Relaxed structures from a DFT study of PF3 adsorbed on Si-terminated MnP-type RhSi(011) (axes b < a < c)

They can include metastable forms and reference structures, such as a clean host or a free molecule. Learned potentials proposed many of the starting structures, and made any amorphous part.

A slab (F3PRh48Si48), relaxed in rev-vdW-DF2 with the first 48 atoms held:
100
Lattice="13.2151 0 0 -5.5688 11.9845 0 0 0 22.5" pbc="T T F"
Si 12.645 1.027 6
Si 5.431 1.414 6
Si 7.949 4.023 6
Si 0.735 4.41 6
Si 3.253 7.019 6
Si 9.255 7.406 6
Si -1.443 10.016 6
Si 4.559 10.403 6
Rh 10.353 0.718 6.726
Rh 1.421 2.201 6.726
Rh 5.657 3.714 6.726
Rh 9.94 5.197 6.726
Rh 0.961 6.71 6.726
Rh 5.244 8.194 6.726
Rh -3.735 9.707 6.726
Rh 0.548 11.19 6.726
Rh 3.475 0.243 6.992
Rh 7.711 1.756 6.992
Rh -1.221 3.239 6.992
Rh 3.015 4.752 6.992
Rh 7.298 6.235 6.992
Rh -1.681 7.748 6.992
Rh 2.602 9.231 6.992
Rh 6.838 10.744 6.992
Si 3.701 2.543 7.718
Si 9.702 2.93 7.718
Si -0.995 5.539 7.718
Si 5.006 5.926 7.718
Si 7.524 8.535 7.718
Si 0.31 8.922 7.718
Si 2.828 11.531 7.718
Si -4.386 11.918 7.718
Si 0.161 2.173 8.795
Si 6.162 2.559 8.795
Si 8.68 5.169 8.795
Si 1.466 5.556 8.795
Si 3.984 8.165 8.795
Si -3.23 8.552 8.795
Si -0.712 11.161 8.795
Si 5.289 11.548 8.795
Rh 6.848 0.35 9.521
Rh 11.084 1.863 9.521
Rh 2.152 3.346 9.521
Rh 6.388 4.859 9.521
Rh -2.544 6.343 9.521
Rh 1.692 7.856 9.521
Rh 5.975 9.339 9.521
Rh -3.004 10.852 9.521
Rh 4.223 1.398 9.735
Rh 8.442 2.916 9.73
Rh -0.472 4.391 9.732
Rh 3.748 5.915 9.74
Rh 8.039 7.39 9.729
Rh -0.949 8.913 9.728
Rh 3.349 10.384 9.73
Rh 7.57 11.907 9.734
Si 9.127 0.709 10.481
Si 1.931 1.085 10.487
Si 4.429 3.704 10.492
Si 10.447 4.078 10.483
Si -0.265 6.7 10.469
Si 5.724 7.089 10.525
Si 8.255 9.695 10.479
Si 1.059 10.074 10.486
Si 2.341 6.79 11.645
Si 5.626 0.475 11.664
Si 11.718 0.801 11.664
Si 0.937 3.462 11.66
Si 7.015 3.79 11.653
Si 9.43 6.453 11.652
Si 4.753 9.441 11.652
Si -2.371 9.795 11.659
Rh -1.68 7.572 12.245
Rh 3.327 0.18 12.274
Rh 7.722 1.585 12.27
Rh -1.371 3.175 12.265
Rh 3.027 4.587 12.281
Rh 7.117 6.175 12.252
Rh 2.455 9.156 12.277
Rh 6.845 10.565 12.27
Rh 0.727 1.175 12.509
Rh 5.021 2.646 12.517
Rh 9.236 4.168 12.504
Rh 0.332 5.641 12.484
Rh 8.856 8.635 12.497
Rh -0.148 10.164 12.508
Rh 4.154 11.627 12.491
Rh 4.51 7.179 12.798
Si 9.95 1.954 13.04
Si -1.978 5.348 13.035
Si 0.535 7.947 13.007
Si 6.585 8.345 13.049
Si -4.14 10.946 13.038
Si 1.851 11.341 13.045
Si 2.72 2.354 13.07
Si 5.273 4.929 13.072
P 3.835 7.419 14.901
F 2.397 6.998 15.427
F 3.883 8.86 15.554
F 4.668 6.675 16.03

A slab (F3PRh48Si48), relaxed in rev-vdW-DF2 with the first 48 atoms held:
100
Lattice="13.2151 0 0 -5.5688 11.9845 0 0 0 22.5" pbc="T T F"
Si 12.645 1.027 6
Si 5.431 1.414 6
Si 7.949 4.023 6
Si 0.735 4.41 6
Si 3.253 7.019 6
Si 9.255 7.406 6
Si -1.443 10.016 6
Si 4.559 10.403 6
Rh 10.353 0.718 6.726
Rh 1.421 2.201 6.726
Rh 5.657 3.714 6.726
Rh 9.94 5.197 6.726
Rh 0.961 6.71 6.726
Rh 5.244 8.194 6.726
Rh -3.735 9.707 6.726
Rh 0.548 11.19 6.726
Rh 3.475 0.243 6.992
Rh 7.711 1.756 6.992
Rh -1.221 3.239 6.992
Rh 3.015 4.752 6.992
Rh 7.298 6.235 6.992
Rh -1.681 7.748 6.992
Rh 2.602 9.231 6.992
Rh 6.838 10.744 6.992
Si 3.701 2.543 7.718
Si 9.702 2.93 7.718
Si -0.995 5.539 7.718
Si 5.006 5.926 7.718
Si 7.524 8.535 7.718
Si 0.31 8.922 7.718
Si 2.828 11.531 7.718
Si -4.386 11.918 7.718
Si 0.161 2.173 8.795
Si 6.162 2.559 8.795
Si 8.68 5.169 8.795
Si 1.466 5.556 8.795
Si 3.984 8.165 8.795
Si -3.23 8.552 8.795
Si -0.712 11.161 8.795
Si 5.289 11.548 8.795
Rh 6.848 0.35 9.521
Rh 11.084 1.863 9.521
Rh 2.152 3.346 9.521
Rh 6.388 4.859 9.521
Rh -2.544 6.343 9.521
Rh 1.692 7.856 9.521
Rh 5.975 9.339 9.521
Rh -3.004 10.852 9.521
Rh 4.224 1.399 9.737
Rh 8.446 2.926 9.739
Rh -0.475 4.397 9.73
Rh 3.748 5.916 9.735
Rh 8.056 7.399 9.741
Rh 3.351 10.383 9.731
Rh 7.573 11.911 9.736
Rh -0.962 8.883 9.812
Si 9.127 0.709 10.483
Si 1.935 1.09 10.49
Si 4.428 3.709 10.488
Si 10.457 4.08 10.473
Si -0.264 6.685 10.501
Si 5.759 7.074 10.486
Si 8.257 9.705 10.474
Si 1.072 10.074 10.483
Si 9.465 6.473 11.641
Si -2.361 9.825 11.649
Si 5.628 0.482 11.665
Si 11.721 0.793 11.661
Si 0.935 3.495 11.659
Si 7.014 3.808 11.666
Si 2.332 6.808 11.651
Si 4.765 9.46 11.657
Rh 3.332 0.19 12.283
Rh 7.725 1.597 12.271
Rh -1.356 3.158 12.255
Rh 3.018 4.605 12.277
Rh 7.159 6.173 12.273
Rh 2.476 9.176 12.276
Rh 6.855 10.57 12.261
Rh 0.731 1.188 12.509
Rh 5.021 2.659 12.508
Rh 9.255 4.171 12.494
Rh 0.306 5.686 12.537
Rh 4.556 7.171 12.508
Rh 8.848 8.648 12.527
Rh -0.128 10.169 12.5
Rh 4.158 11.636 12.504
Rh -1.743 7.657 12.647
Si 9.954 1.952 13.038
Si 2.719 2.369 13.05
Si -1.959 5.278 13.043
Si -4.147 10.97 13.03
Si 1.854 11.354 13.044
Si 5.256 4.96 13.053
Si 0.636 7.969 13.079
Si 6.545 8.344 13.056
P -2.36 8.044 14.714
F -2.492 9.498 15.322
F 9.559 7.401 15.357
F -1.343 7.496 15.804

A slab (F3PRh48Si48), relaxed in rev-vdW-DF2 with the first 48 atoms held:
100
Lattice="13.2151 0 0 -5.5688 11.9845 0 0 0 22.5" pbc="T T F"
Si 12.645 1.027 6
Si 5.431 1.414 6
Si 7.949 4.023 6
Si 0.735 4.41 6
Si 3.253 7.019 6
Si 9.255 7.406 6
Si -1.443 10.016 6
Si 4.559 10.403 6
Rh 10.353 0.718 6.726
Rh 1.421 2.201 6.726
Rh 5.657 3.714 6.726
Rh 9.94 5.197 6.726
Rh 0.961 6.71 6.726
Rh 5.244 8.194 6.726
Rh -3.735 9.707 6.726
Rh 0.548 11.19 6.726
Rh 3.475 0.243 6.992
Rh 7.711 1.756 6.992
Rh -1.221 3.239 6.992
Rh 3.015 4.752 6.992
Rh 7.298 6.235 6.992
Rh -1.681 7.748 6.992
Rh 2.602 9.231 6.992
Rh 6.838 10.744 6.992
Si 3.701 2.543 7.718
Si 9.702 2.93 7.718
Si -0.995 5.539 7.718
Si 5.006 5.926 7.718
Si 7.524 8.535 7.718
Si 0.31 8.922 7.718
Si 2.828 11.531 7.718
Si -4.386 11.918 7.718
Si 0.161 2.173 8.795
Si 6.162 2.559 8.795
Si 8.68 5.169 8.795
Si 1.466 5.556 8.795
Si 3.984 8.165 8.795
Si -3.23 8.552 8.795
Si -0.712 11.161 8.795
Si 5.289 11.548 8.795
Rh 6.848 0.35 9.521
Rh 11.084 1.863 9.521
Rh 2.152 3.346 9.521
Rh 6.388 4.859 9.521
Rh -2.544 6.343 9.521
Rh 1.692 7.856 9.521
Rh 5.975 9.339 9.521
Rh -3.004 10.852 9.521
Rh 4.224 1.394 9.731
Rh 8.446 2.922 9.736
Rh -0.473 4.395 9.737
Rh 3.75 5.921 9.739
Rh 8.044 7.393 9.73
Rh -0.949 8.912 9.735
Rh 3.36 10.395 9.741
Rh 7.557 11.879 9.812
Si 9.13 0.716 10.475
Si 1.945 1.085 10.483
Si 4.431 3.704 10.483
Si 10.454 4.085 10.49
Si -0.267 6.705 10.487
Si 5.761 7.076 10.473
Si 8.254 9.681 10.502
Si 1.063 10.07 10.486
Si 11.726 0.834 11.65
Si 4.77 9.47 11.642
Si 5.637 0.471 11.657
Si 0.931 3.477 11.665
Si 7.024 3.788 11.661
Si 9.453 6.49 11.66
Si 2.318 6.803 11.666
Si -2.364 9.802 11.651
Rh 3.348 0.185 12.275
Rh 7.727 1.58 12.261
Rh -1.365 3.185 12.284
Rh 3.028 4.592 12.271
Rh 7.162 6.152 12.255
Rh -1.679 7.599 12.277
Rh 2.462 9.168 12.273
Rh 0.744 1.179 12.5
Rh 5.029 2.646 12.505
Rh 9.249 4.182 12.509
Rh 0.324 5.653 12.508
Rh 4.558 7.165 12.494
Rh 8.825 8.681 12.537
Rh -0.141 10.166 12.508
Rh 4.151 11.643 12.529
Rh 6.776 10.652 12.65
Si 9.94 1.98 13.032
Si 2.726 2.364 13.044
Si 5.257 4.946 13.039
Si -1.978 5.364 13.05
Si 6.559 8.273 13.044
Si 0.559 7.955 13.053
Si -4.059 10.963 13.078
Si 1.849 11.339 13.057
P 6.168 11.04 14.72
F 11.611 0.511 15.326
F 4.875 10.401 15.37
F 7.19 10.492 15.805
